Relaxed structures from a DFT study of NO adsorbed on Si(111), with one H on each top Si atom

They can include metastable forms and reference structures, such as a clean host or a free molecule. Learned potentials proposed many of the starting structures, and made any amorphous part.

A slab (H18NOSi54, net moment 1 μB), relaxed in r2SCAN+rVV10 with the first 27 atoms held:
74
Lattice="11.531 0 0 -5.7655 9.9862 0 0 0 27" pbc="T T F"
H 1.922 1.11 5
H 5.766 1.11 5
H 9.609 1.11 5
H 0 4.438 5
H 3.844 4.438 5
H 7.687 4.438 5
H -1.922 7.767 5
H 1.922 7.767 5
H 5.766 7.767 5
Si 1.922 1.11 6.496
Si 5.766 1.11 6.496
Si 9.609 1.11 6.496
Si 0 4.438 6.496
Si 3.844 4.438 6.496
Si 7.687 4.438 6.496
Si -1.922 7.767 6.496
Si 1.922 7.767 6.496
Si 5.766 7.767 6.496
Si 0 0 7.28
Si 3.844 0 7.28
Si 7.687 0 7.28
Si -1.922 3.329 7.28
Si 1.922 3.329 7.28
Si 5.766 3.329 7.28
Si -3.844 6.657 7.28
Si 0 6.657 7.28
Si 3.844 6.657 7.28
Si 0 0.003 9.63
Si 3.845 0.001 9.629
Si 7.688 0 9.629
Si -1.919 3.326 9.63
Si 1.922 3.328 9.632
Si 5.765 3.327 9.63
Si 0.002 6.657 9.629
Si 3.843 6.657 9.629
Si 7.686 6.656 9.623
Si 0.003 2.22 10.431
Si 3.844 2.219 10.421
Si 7.689 2.219 10.416
Si -1.923 5.548 10.405
Si 1.923 5.547 10.421
Si 5.766 5.547 10.41
Si -3.843 8.874 10.405
Si 0.001 8.876 10.416
Si 3.845 8.877 10.416
Si 0.004 2.22 12.79
Si 3.845 2.218 12.776
Si 7.69 2.219 12.768
Si -1.926 5.55 12.751
Si 1.923 5.548 12.776
Si 5.766 5.547 12.758
Si -3.843 8.87 12.751
Si 0.001 8.876 12.767
Si 3.846 8.877 12.768
Si 1.929 1.093 13.53
Si 5.769 1.108 13.531
Si 9.61 1.108 13.536
Si -0.009 4.45 13.529
Si 3.85 4.44 13.532
Si 7.688 4.44 13.523
Si -1.923 7.765 13.521
Si 1.924 7.768 13.531
Si 5.769 7.764 13.523
H 1.945 1.025 15.022
H 5.771 1.106 15.027
H 9.6 1.102 15.032
H 7.692 4.446 15.019
H -0.06 4.498 15.022
H 3.887 4.461 15.025
H -1.93 7.76 15.016
H 1.924 7.771 15.027
H 5.777 7.764 15.019
N 1.653 3.183 16.45
O 2.34 3.6 17.267

A slab (H18NOSi54, net moment 1 μB), relaxed in r2SCAN+rVV10 with the first 27 atoms held:
74
Lattice="11.531 0 0 -5.7655 9.9862 0 0 0 27" pbc="T T F"
H 1.922 1.11 5
H 5.766 1.11 5
H 9.609 1.11 5
H 0 4.438 5
H 3.844 4.438 5
H 7.687 4.438 5
H -1.922 7.767 5
H 1.922 7.767 5
H 5.766 7.767 5
Si 1.922 1.11 6.496
Si 5.766 1.11 6.496
Si 9.609 1.11 6.496
Si 0 4.438 6.496
Si 3.844 4.438 6.496
Si 7.687 4.438 6.496
Si -1.922 7.767 6.496
Si 1.922 7.767 6.496
Si 5.766 7.767 6.496
Si 0 0 7.28
Si 3.844 0 7.28
Si 7.687 0 7.28
Si -1.922 3.329 7.28
Si 1.922 3.329 7.28
Si 5.766 3.329 7.28
Si -3.844 6.657 7.28
Si 0 6.657 7.28
Si 3.844 6.657 7.28
Si 0 0.001 9.629
Si 3.845 0.001 9.63
Si 7.688 0 9.629
Si -1.921 3.328 9.629
Si 1.922 3.329 9.631
Si 5.765 3.327 9.63
Si -3.842 6.658 9.624
Si 0.002 6.657 9.63
Si 3.842 6.657 9.63
Si 0.001 2.219 10.421
Si 3.843 2.219 10.422
Si 7.688 2.218 10.416
Si -1.922 5.548 10.409
Si 1.922 5.546 10.425
Si 5.768 5.548 10.406
Si -3.843 8.875 10.409
Si 0.001 8.876 10.417
Si 3.844 8.876 10.416
Si 0.001 2.219 12.774
Si 3.844 2.218 12.777
Si 7.689 2.219 12.768
Si -1.921 5.548 12.757
Si 1.921 5.546 12.781
Si 5.772 5.55 12.753
Si -3.842 8.875 12.757
Si 0.001 8.875 12.768
Si 3.845 8.875 12.767
Si 1.922 1.102 13.531
Si 5.769 1.107 13.532
Si 9.61 1.108 13.531
Si -0.007 4.439 13.534
Si 3.857 4.443 13.524
Si 7.69 4.439 13.523
Si -1.922 7.765 13.524
Si 1.924 7.768 13.534
Si 5.77 7.766 13.523
H 1.919 1.06 15.024
H 5.772 1.106 15.028
H 9.608 1.106 15.027
H 7.688 4.446 15.019
H -0.048 4.454 15.026
H 3.909 4.47 15.018
H -1.926 7.763 15.02
H 1.924 7.774 15.03
H 5.774 7.76 15.019
N 2.16 3.531 16.566
O 2.568 2.74 17.29

A slab (H18NOSi54, net moment 1 μB), relaxed in r2SCAN+rVV10 with the first 27 atoms held:
74
Lattice="11.531 0 0 -5.7655 9.9862 0 0 0 27" pbc="T T F"
H 1.922 1.11 5
H 5.766 1.11 5
H 9.609 1.11 5
H 0 4.438 5
H 3.844 4.438 5
H 7.687 4.438 5
H -1.922 7.767 5
H 1.922 7.767 5
H 5.766 7.767 5
Si 1.922 1.11 6.496
Si 5.766 1.11 6.496
Si 9.609 1.11 6.496
Si 0 4.438 6.496
Si 3.844 4.438 6.496
Si 7.687 4.438 6.496
Si -1.922 7.767 6.496
Si 1.922 7.767 6.496
Si 5.766 7.767 6.496
Si 0 0 7.28
Si 3.844 0 7.28
Si 7.687 0 7.28
Si -1.922 3.329 7.28
Si 1.922 3.329 7.28
Si 5.766 3.329 7.28
Si -3.844 6.657 7.28
Si 0 6.657 7.28
Si 3.844 6.657 7.28
Si 0.001 0 9.628
Si 3.845 0 9.628
Si -1.921 3.328 9.628
Si 1.922 3.329 9.628
Si 5.766 3.333 9.631
Si 0 6.657 9.628
Si 3.847 6.655 9.631
Si 7.685 6.656 9.631
Si 1.921 9.985 9.627
Si 0.001 2.219 10.415
Si 3.845 2.219 10.413
Si 7.688 2.218 10.41
Si -1.921 5.548 10.414
Si 1.923 5.548 10.414
Si 5.767 5.548 10.436
Si -3.842 8.876 10.413
Si 0 8.876 10.417
Si 3.843 8.876 10.41
Si 0.002 2.219 12.767
Si 3.845 2.219 12.763
Si 7.689 2.216 12.759
Si -1.919 5.547 12.764
Si 1.923 5.547 12.763
Si 5.768 5.548 12.799
Si -3.841 8.878 12.763
Si 0 8.875 12.769
Si 3.843 8.877 12.759
Si 1.925 1.109 13.527
Si 5.767 1.11 13.526
Si 9.61 1.108 13.525
Si 0.003 4.438 13.527
Si 3.838 4.433 13.535
Si 7.699 4.429 13.531
Si -1.922 7.765 13.529
Si 1.925 7.766 13.527
Si 5.765 7.779 13.53
H 1.927 1.108 15.023
H 5.77 1.115 15.023
H 9.606 1.105 15.02
H 0.003 4.44 15.023
H 3.801 4.411 15.028
H 7.742 4.395 15.025
H -1.925 7.764 15.025
H 1.931 7.765 15.023
H 5.758 7.835 15.024
N 5.959 5.703 16.601
O 5.205 5.347 17.387

A slab (H18NOSi54, net moment 1 μB), relaxed in r2SCAN+rVV10 with the first 27 atoms held:
74
Lattice="11.531 0 0 -5.7655 9.9862 0 0 0 27" pbc="T T F"
H 1.922 1.11 5
H 5.766 1.11 5
H 9.609 1.11 5
H 0 4.438 5
H 3.844 4.438 5
H 7.687 4.438 5
H -1.922 7.767 5
H 1.922 7.767 5
H 5.766 7.767 5
Si 1.922 1.11 6.496
Si 5.766 1.11 6.496
Si 9.609 1.11 6.496
Si 0 4.438 6.496
Si 3.844 4.438 6.496
Si 7.687 4.438 6.496
Si -1.922 7.767 6.496
Si 1.922 7.767 6.496
Si 5.766 7.767 6.496
Si 0 0 7.28
Si 3.844 0 7.28
Si 7.687 0 7.28
Si -1.922 3.329 7.28
Si 1.922 3.329 7.28
Si 5.766 3.329 7.28
Si -3.844 6.657 7.28
Si 0 6.657 7.28
Si 3.844 6.657 7.28
Si -0.001 0.001 9.629
Si 3.845 0.004 9.631
Si 7.687 0 9.629
Si -1.921 3.327 9.63
Si 1.923 3.328 9.632
Si 5.763 3.326 9.631
Si -3.841 6.656 9.622
Si 0.002 6.657 9.63
Si 3.842 6.657 9.629
Si 0.002 2.219 10.422
Si 3.842 2.22 10.432
Si 7.688 2.219 10.417
Si -1.921 5.547 10.41
Si 1.923 5.546 10.422
Si 5.769 5.548 10.404
Si -3.842 8.873 10.403
Si 0.001 8.877 10.417
Si 3.844 8.876 10.416
Si 5.772 5.55 12.749
Si -3.842 8.87 12.749
Si 0.001 2.218 12.776
Si 3.842 2.22 12.793
Si 7.687 2.219 12.768
Si -1.921 5.547 12.757
Si 1.923 5.548 12.777
Si 0 8.877 12.768
Si 3.845 8.876 12.767
Si 1.917 1.092 13.529
Si 5.769 1.107 13.537
Si 9.608 1.108 13.531
Si -0.004 4.44 13.533
Si 7.689 4.44 13.523
Si 3.857 4.451 13.529
Si -1.922 7.764 13.522
Si 1.923 7.768 13.531
Si 5.77 7.765 13.519
H 1.899 1.014 15.021
H 5.779 1.101 15.033
H 9.607 1.106 15.027
H 7.685 4.447 15.018
H -0.041 4.462 15.025
H 3.915 4.506 15.021
H -1.931 7.764 15.018
H 1.924 7.771 15.027
H 5.778 7.76 15.015
N 2.213 3.156 16.375
O 1.537 3.538 17.218

A slab (H18NOSi54, net moment 1 μB), relaxed in r2SCAN+rVV10 with the first 27 atoms held:
74
Lattice="11.531 0 0 -5.7655 9.9862 0 0 0 27" pbc="T T F"
H 1.922 1.11 5
H 5.766 1.11 5
H 9.609 1.11 5
H 0 4.438 5
H 3.844 4.438 5
H 7.687 4.438 5
H -1.922 7.767 5
H 1.922 7.767 5
H 5.766 7.767 5
Si 1.922 1.11 6.496
Si 5.766 1.11 6.496
Si 9.609 1.11 6.496
Si 0 4.438 6.496
Si 3.844 4.438 6.496
Si 7.687 4.438 6.496
Si -1.922 7.767 6.496
Si 1.922 7.767 6.496
Si 5.766 7.767 6.496
Si 0 0 7.28
Si 3.844 0 7.28
Si 7.687 0 7.28
Si -1.922 3.329 7.28
Si 1.922 3.329 7.28
Si 5.766 3.329 7.28
Si -3.844 6.657 7.28
Si 0 6.657 7.28
Si 3.844 6.657 7.28
Si 0.001 0.001 9.628
Si -1.921 3.328 9.628
Si 1.922 3.328 9.628
Si 5.766 3.329 9.629
Si -3.844 6.657 9.628
Si 0 6.66 9.631
Si 3.845 6.657 9.628
Si -1.919 9.984 9.631
Si 1.919 9.985 9.631
Si 0.001 2.219 10.417
Si 3.844 2.218 10.413
Si 7.689 2.218 10.415
Si -1.921 5.547 10.414
Si 1.922 5.547 10.412
Si 5.767 5.547 10.416
Si -3.843 8.877 10.413
Si 0.001 8.876 10.432
Si 3.845 8.877 10.412
Si 0.001 2.219 12.769
Si 3.845 2.218 12.763
Si 7.688 2.219 12.765
Si -1.922 5.547 12.764
Si 1.924 5.544 12.761
Si 5.767 5.547 12.767
Si -3.843 8.877 12.762
Si 0.001 8.876 12.793
Si 3.848 8.878 12.761
Si 1.924 1.108 13.527
Si 5.766 1.117 13.535
Si 9.609 1.108 13.529
Si 0.001 4.439 13.528
Si 3.845 4.436 13.527
Si 7.69 4.437 13.528
Si -1.929 7.763 13.532
Si 1.933 7.761 13.524
Si 5.768 7.767 13.527
H 1.927 1.106 15.023
H 9.608 1.104 15.024
H 5.763 1.151 15.029
H 0.003 4.444 15.024
H 3.842 4.436 15.022
H 7.692 4.437 15.024
H -1.964 7.745 15.026
H 1.978 7.739 15.019
H 5.767 7.77 15.022
N 0.28 8.682 16.688
O -0.178 7.839 17.315
